Relaxed structures: amorphous Al35La31Ta20Si14 oxide

A learned potential made each cell by melting and quenching, and set its density. DFT then relaxed only the atoms.

A cell of the glass (Al11La9O53Si4Ta6), relaxed in r2SCAN:
83
Lattice="10.4629 0 0 0 10.4629 0 0 0 10.4629" pbc="T T T"
O 0.053 0.679 0.003
O 9.006 2.777 0.005
La 2.467 4.711 0.118
O 1.054 8.521 0.131
Al 7.266 2.274 0.335
O 6.738 0.618 0.777
O 4.899 5.941 1.004
Al 6.311 7.2 1.11
O 0.844 3.053 1.21
O 5.03 8.575 1.231
O 0.741 5.961 1.254
O 3.982 3.419 1.525
Al 1.001 7.659 1.63
O 3.427 0.044 1.706
La 9.349 4.531 1.849
Ta 5.616 4.429 1.885
O 7.539 8.272 1.921
O 7.219 5.769 2.02
Al 7.435 10.005 1.952
O 7.175 3.048 2.117
Si 3.819 9.021 2.233
O 2.647 7.855 2.265
O 8.978 0.336 2.364
O 10.371 8.501 2.749
La 2.593 2.06 3
O 1.025 0.493 3.249
Si 10.178 10.079 3.2
O 6.71 10.248 3.535
O 4.994 4.885 3.629
O 4.248 8.985 3.81
O 1.963 4.316 3.878
O 9.989 5.725 3.866
O 9.892 3.093 4.046
La 8.289 7.425 4.01
La 7.796 1.833 4.198
La 3.333 6.567 4.357
O 4.604 2.324 4.496
Al 5.743 9.352 4.667
O 9.445 9.918 4.711
Ta 0.402 4.456 4.881
O 7.047 4.113 5.132
Al 5.249 3.946 5.187
O 6.325 7.769 5.161
O 1.661 9.464 5.704
O 5.859 0.102 5.971
Al 4.672 1.4 5.995
O 1.573 5.804 6.01
Al 10.44 9.313 6.044
O 4.219 5.162 6.055
O 9.948 7.609 6.094
O 3.658 7.838 6.343
O 8.32 2.23 6.525
Al 7.996 3.963 6.624
O 9.633 4.853 6.603
O 3.309 0.732 6.829
O 5.335 2.798 6.811
O 2.199 3.202 6.809
Al 2.787 4.812 7.161
Ta 2.783 9.276 7.226
Ta 0.212 6.439 7.46
La 5.524 7.022 7.515
O 9.992 10.144 7.536
La 7.719 0.345 7.65
O 7.478 8.341 7.696
O 6.873 4.623 7.85
O 1.263 8.19 8
Al 2.352 1.936 8.066
O 1.587 5.507 8.442
O 4.355 9.051 8.473
Ta 5.469 3.488 8.637
O 4.127 4.91 8.59
O 1.988 0.145 8.728
O 9.343 6.728 8.799
O 6.556 1.784 9.06
O 3.844 2.317 9.081
Si 8.149 7.837 9.084
O 1.074 2.7 9.168
Ta 0.344 9.66 9.351
O 8.881 9.146 9.715
O 6.903 7.204 9.889
La 4.6 0.208 10.112
Si 0.13 2.292 10.407
O 6.198 3.738 10.44

A cell of the glass (Al9La9O50Si4Ta6), relaxed in r2SCAN:
78
Lattice="10.2964 0 0 0 10.2964 0 0 0 10.2964" pbc="T T T"
O 6.111 2.924 0.225
Ta 10.031 9.036 0.288
O 1.525 2.581 0.392
O 9.048 5.474 0.56
O 3.451 4.916 0.787
La 6.112 8.551 0.845
O 7.055 0.631 0.908
O 1.609 8.831 0.886
O 10.127 0.503 1.108
O 4.357 0.937 1.116
Si 5.795 1.645 1.197
O 3.665 7.708 1.32
O 8.607 8.638 1.332
La 0.981 4.679 1.447
O 5.863 6.464 1.404
La 7.186 4.628 1.801
Al 4.225 6.018 1.978
La 2.315 1.282 2.21
O 8.843 2.935 2.278
O 0.565 7.224 2.549
Al 2.256 7.93 2.48
O 6.013 2.078 2.814
La 8.554 0.503 2.883
O 2.8 6.217 3.123
O 2.275 3.571 3.181
O 5.101 4.903 3.176
O 8.139 6.627 3.439
O 6.695 9.05 3.358
O 2.411 9.273 3.608
O 10.248 4.826 3.689
Al 9.153 3.423 4.046
Ta 9.965 6.745 4.125
O 4.155 0.85 4.245
O 10.118 1.86 4.228
O 7.453 4.167 4.217
Si 5.547 1.653 4.349
O 9.341 8.625 4.58
Ta 2.275 4.856 4.664
Ta 7.396 7.983 4.66
Ta 5.776 4.77 4.922
O 6.894 0.987 4.975
Al 3.085 9.991 5.076
O 5.983 6.778 5.181
O 1.222 6.414 5.288
O 5.245 2.909 5.354
O 3.87 5.108 5.605
O 1.633 3.444 5.794
O 1.66 0.509 5.864
O 9.239 3.482 5.945
O 8.852 6.508 5.953
Ta 0.42 1.955 6.116
O 7.259 8.967 6.417
O 9.283 0.589 6.525
O 3.894 9.307 6.471
Al 7.522 0.467 6.553
Al 8.472 4.914 6.687
O 6.659 4.787 6.772
La 10.266 8.742 7.144
La 5.639 7.242 7.596
O 7.02 1.452 7.924
O 0.554 2.152 8.106
La 5.26 3.057 8.068
Al 3.381 9.888 8.051
O 3.385 1.324 8.419
O 8.92 5.027 8.368
O 1.862 9.122 8.583
O 2.896 3.909 8.701
O 4.894 5.406 8.826
Al 2.07 2.394 9.008
O 9.314 9.916 9.051
O 7.364 7.077 9.237
O 4.366 8.791 9.165
O 2.484 6.528 9.326
O 9.96 7.402 9.311
Si 8.773 6.245 9.439
Si 3.424 5.235 9.481
La 8.842 1.788 9.566
Al 2.802 8.152 9.95

A cell of the glass (Al10La9O49Si4Ta5), relaxed in r2SCAN:
77
Lattice="10.2326 0 0 0 10.2326 0 0 0 10.2326" pbc="T T T"
La 0.36 2.221 0.293
Ta 4.062 8.333 0.504
O 8.648 3.604 0.612
O 1.094 5.515 0.581
O 9.596 8.274 0.758
O 6.183 4.256 1.203
O 3.367 4.886 1.299
O 8.023 6.133 1.362
O 2.403 8.205 1.366
O 4.836 9.754 1.456
O 0.831 0.371 1.602
Si 7.76 4.565 1.571
O 5.068 7.054 1.665
Al 4.93 5.321 1.954
Ta 0.623 8.835 2.018
La 4.733 1.781 2.147
La 7.316 8.403 2.077
O 7.073 1.428 2.191
O 1.232 3.315 2.196
Ta 1.647 5.231 2.48
O 0.474 6.68 2.869
O 8.157 4.045 3.147
O 9.31 8.836 3.284
Al 7.901 2.207 3.514
O 2.867 1.805 3.617
O 5.281 4.736 3.551
Al 1.078 2.49 3.805
O 2.888 5.898 3.784
O 1.555 8.759 3.904
O 9.592 1.877 3.95
O 0.732 4.377 4.233
O 6.471 8.398 4.324
Al 9.226 4.621 4.519
O 6.38 2.547 4.64
La 3.709 7.986 4.661
Ta 0.042 7.727 4.753
Si 5.545 3.983 4.912
O 9.039 6.296 4.897
Al 3.248 1.897 5.348
O 4.128 3.461 5.549
O 1.534 2.271 5.651
Al 7.498 8.896 5.664
O 7.5 0.432 5.757
O 4.502 0.745 5.788
O 9.304 8.866 5.899
O 8.941 3.65 5.953
O 6.353 4.875 5.991
O 1.35 7.137 6.041
Al 6.125 1.353 6.25
La 2.204 4.854 6.153
La 9.712 1.204 6.465
O 3.838 6.664 6.644
O 2.868 9.157 6.654
Al 7.618 4.06 6.984
O 7.008 8.264 7.294
O 6.698 2.588 7.389
Al 3.871 0.064 7.587
O 3.269 1.714 7.837
O 5.641 0.141 7.924
Ta 2.333 7.69 7.918
La 5.593 6.109 8.109
O 1.598 5.694 8.243
O 7.764 5.142 8.337
O 9.357 1.911 8.562
O 4.078 4.29 8.562
O 0.731 8.199 8.554
Si 6.597 9.196 8.584
Si 3.632 2.779 9.006
O 3.403 9.212 9.041
La 9.606 6.436 9.527
O 3.441 6.761 9.463
O 5.82 8.111 9.541
O 7.631 9.952 9.533
La 7.178 2.013 9.641
O 2.212 3.264 9.663
Al 2.57 5.127 9.772
O 4.66 2.118 10.069

A cell of the glass (Al10La8O50Si4Ta6), relaxed in r2SCAN:
78
Lattice="10.2417 0 0 0 10.2417 0 0 0 10.2417" pbc="T T T"
Ta 7.038 4.229 0.226
Al 9.834 3.968 0.741
O 6.16 8.61 0.794
O 0.506 5.42 0.856
O 1.583 7.654 0.869
O 1.549 0.038 0.962
O 5.317 1.19 1.249
O 0.51 2.525 1.17
O 5.47 4.003 1.299
O 8.038 10.206 1.29
O 3.753 9.163 1.473
Al 4.263 2.642 1.586
O 8.286 3.914 1.59
Si 1.588 6.233 1.746
La 4.996 6.634 1.734
O 3.006 5.536 1.904
Ta 6.199 9.949 2.118
La 10.2 8.964 2.32
O 2.864 1.869 2.587
Al 3.048 0.008 2.722
Al 1.104 2.315 2.813
O 0.909 6.603 3.207
O 6.371 8.265 3.344
O 7.067 1.004 3.472
O 0.188 1.001 3.561
O 4.596 0.011 3.662
O 0.654 3.773 3.681
O 1.935 9.284 3.686
O 5.248 3.186 3.944
O 4.298 6.967 4.235
O 9.154 9 4.389
O 8.968 6.302 4.603
Si 5.73 7.628 4.702
Ta 6.653 2.279 4.781
Ta 0.481 5.283 4.789
Ta 9.801 0.424 5.311
O 2.291 5.296 5.345
O 6.413 6.287 5.297
Al 4.71 0.044 5.415
La 2.504 7.99 5.536
La 4.441 4.752 5.59
O 8.359 1.499 5.764
O 7.124 3.888 5.836
Al 7.971 5.505 5.85
Al 9.297 7.814 5.77
O 5.494 8.755 5.858
O 5.633 1.382 6.082
O 0.59 6.962 6.138
O 3.197 0.027 6.266
O 9.641 4.542 6.273
O 0.77 1.475 6.375
O 9.873 9.31 6.672
O 8.263 6.907 7.076
Al 2.258 1.148 7.246
O 4.251 6.523 7.342
O 3.314 2.6 7.521
La 9.102 2.74 7.762
O 2.108 7.782 8.45
Si 3.214 6.55 8.576
O 2.385 5.181 8.722
La 10.088 6.657 8.727
La 6.212 7.932 8.662
La 5.146 1.392 8.837
O 2.029 0.362 8.867
O 0.975 2.759 8.922
Al 2.57 3.453 8.914
O 7.139 10.141 8.905
O 6.814 3.006 9.045
O 4.336 9.478 9.063
O 9.001 4.452 9.442
O 9.491 0.876 9.533
O 9.032 8.454 9.826
O 4.006 7.093 9.883
Si 8.406 9.967 9.914
Ta 2.758 9.054 10.044
Al 0.907 1.322 10.05
O 6.682 6.009 10.079
O 3.533 2.765 10.204

A cell of the glass (Al10La9O49Si4Ta5), relaxed in r2SCAN:
77
Lattice="10.2326 0 0 0 10.2326 0 0 0 10.2326" pbc="T T T"
Al 4.075 1.919 0.109
La 7.731 1.368 0.302
O 9.929 2.337 0.35
O 4.383 6.011 0.428
O 2.29 2.199 0.477
O 5.432 8.62 0.504
O 2.105 8.246 0.594
Al 5.954 6.923 0.755
O 9.454 9.715 0.857
O 7.024 3.528 0.992
Ta 3.622 9.016 1.203
O 9.487 5.453 1.489
O 4.892 2.147 1.707
Al 3.498 6.043 2.03
O 6.463 6.027 2.198
O 1.813 5.871 2.274
Si 8.971 9.285 2.349
O 3.249 0.174 2.373
O 8.175 7.886 2.414
Ta 6.081 3.938 2.547
O 4.102 7.643 2.532
La 1.052 1.601 2.59
Si 0.393 5.277 2.681
Al 8.232 6.098 2.653
O 8.073 0.36 2.857
O 4.301 4.754 2.897
O 0.522 3.764 3.226
Al 4.363 1.415 3.26
O 7.7 4.399 3.438
O 10.168 9.468 3.475
O 9.714 6.05 3.873
O 5.581 2.774 4.062
O 2.924 1.985 4.176
O 5.309 0.335 4.295
La 5.653 8.334 4.511
O 0.031 1.622 4.744
Ta 8.87 0.169 4.917
O 7.94 8.76 5.087
La 3.655 4.08 5.181
La 9.074 3.744 5.272
O 3.53 8.559 5.422
Al 5.885 1.472 5.603
O 7.67 1.511 5.561
O 2.018 6.023 5.864
O 4.896 6.266 5.959
O 7.312 5.026 6.06
La 9.876 7.338 6.084
La 1.795 0.971 6.218
O 9.991 9.851 6.345
O 1.901 3.275 6.491
O 5.171 2.716 6.666
Si 6.243 5.885 6.846
Ta 3.127 7.356 6.758
O 5.432 0.114 6.891
O 9.99 5.136 7.086
O 6.924 7.306 7.217
O 1.64 8.337 7.328
Al 1.459 4.706 7.441
O 2.888 5.644 8.124
O 5.683 5.043 8.154
O 4.332 8.141 8.171
Al 5.818 3.038 8.297
O 1.092 1.248 8.536
O 9.411 7.619 8.452
O 7.584 3.006 8.618
Ta 5.314 9.739 8.623
Al 7.716 7.813 8.691
O 0.997 3.934 9.039
O 7.185 9.47 8.963
Al 4.176 5.121 9.152
O 5.632 1.399 9.296
La 0.652 9.173 9.278
O 4.31 3.402 9.366
La 8.827 4.729 9.426
Si 1.051 2.439 9.655
O 3.716 0.092 9.852
O 7.262 6.639 9.89

A cell of the glass (Al9La9O50Si4Ta6), relaxed in r2SCAN:
78
Lattice="10.2964 0 0 0 10.2964 0 0 0 10.2964" pbc="T T T"
Al 1.086 5.015 0.111
O 8.724 2.397 0.332
O 6.141 1.578 0.397
La 3.936 2.125 0.446
Si 10.28 2.086 0.6
La 6.542 8.91 0.644
O 0.884 3.398 0.702
O 4.106 9.796 0.685
O 0.16 9.127 1.139
O 5.467 6.86 1.233
O 4.791 4.069 1.538
O 0.8 5.921 1.579
La 2.434 8.35 1.713
O 7.95 0.243 2.081
O 0.076 1.447 2.105
La 7.173 2.611 2.341
Ta 5.021 5.671 2.548
O 2.785 1.491 2.638
Ta 9.469 9.618 2.675
O 8.544 8.041 2.76
O 9.019 4.517 3.037
Si 0.223 5.208 2.952
O 3.346 6.326 3.084
Al 1.294 2.234 3.185
O 1.182 3.971 3.463
O 1.227 9.438 3.543
O 4.435 9.362 3.54
O 5.17 1.894 3.695
Al 3.859 0.734 3.828
O 6.09 4.431 3.753
O 5.909 7.069 3.91
O 0.265 6.312 4.169
Si 5.322 8.442 4.563
O 0.597 1.72 4.728
O 7.582 2.148 4.757
O 9.36 9.692 4.776
La 8.317 7.27 4.941
Ta 5.628 3.146 5.194
La 9.304 3.456 5.228
O 6.635 9.148 5.19
La 2.373 6.615 5.316
O 2.918 0.559 5.394
Ta 0.942 10.079 5.351
O 4.034 3.988 5.826
O 4.361 8.056 5.832
O 1.412 8.523 6.253
O 5.267 1.582 6.386
O 6.845 4.054 6.355
La 7.673 0.265 6.651
O 9.245 5.507 6.795
Al 3.635 1.209 6.917
O 1.554 5.04 6.889
O 0.188 0.537 7.105
O 6.622 6.835 7.129
O 8.911 8.093 7.234
Al 5.014 7.437 7.37
O 2.47 2.507 7.492
O 3.859 6.137 7.481
Si 0.162 4.885 7.686
O 10.171 3.292 7.762
Ta 3.377 4.355 7.792
Al 0.879 1.879 8.018
O 7.418 2.146 8.122
Al 6.645 3.693 8.057
Ta 8.088 6.548 8.272
O 3.45 0.419 8.432
O 4.925 3.572 8.541
O 5.099 8.466 8.751
O 7.449 4.915 8.973
La 10.268 9.011 9.048
O 0.047 5.681 9.097
O 8.003 10.13 9.244
Al 3.663 9.276 9.342
O 2.543 4.622 9.471
O 0.644 1.222 9.663
Al 7.583 1.447 9.686
O 2.205 8.353 9.685
O 8.189 7.529 9.811
